Relaxed surfaces of Gd (P63/mmc)

Miller indices refer to the conventional cell with roughly a = 3.7 Å, c = 5.8 Å. A slab's termination, or an adsorbate's site, needn't be the most stable one. Unless it was free, the lattice is the bulk crystal's, which may come from another functional.

A (0001) slab with OH added as an adsorbate (Gd12HO, net moment 92.5 μB), relaxed in RPBE with the first 6 atoms held:
14
Lattice="0 6.4209 0 -5.5606 3.2104 0 0 0 24.2986" pbc="T T F"
Gd -1.854 1.07 6.547
Gd -3.707 4.281 6.547
Gd 0 4.281 6.547
Gd -3.707 2.14 9.37
Gd 0 2.14 9.37
Gd -1.854 5.351 9.37
Gd -3.706 4.296 12.432
Gd -5.547 7.483 12.432
Gd -1.866 7.483 12.432
Gd -5.512 5.378 15.283
Gd -1.9 5.378 15.283
Gd -3.706 8.506 15.283
O -3.706 6.42 16.533
H -3.706 6.42 17.506

A (0001) slab with OH added as an adsorbate (Gd12HO, net moment 92.3 μB), relaxed in RPBE with the first 6 atoms held:
14
Lattice="0 6.4209 0 -5.5606 3.2104 0 0 0 24.2986" pbc="T T F"
Gd -1.854 1.07 6.547
Gd -3.707 4.281 6.547
Gd 0 4.281 6.547
Gd -3.707 2.14 9.37
Gd 0 2.14 9.37
Gd -1.854 5.351 9.37
Gd -1.853 1.069 12.403
Gd -3.707 4.28 12.445
Gd 0.001 4.28 12.445
Gd -0.086 2.09 15.302
Gd -1.852 5.449 15.301
Gd -3.62 8.51 15.302
O -1.854 7.488 16.639
H -1.854 7.488 17.612
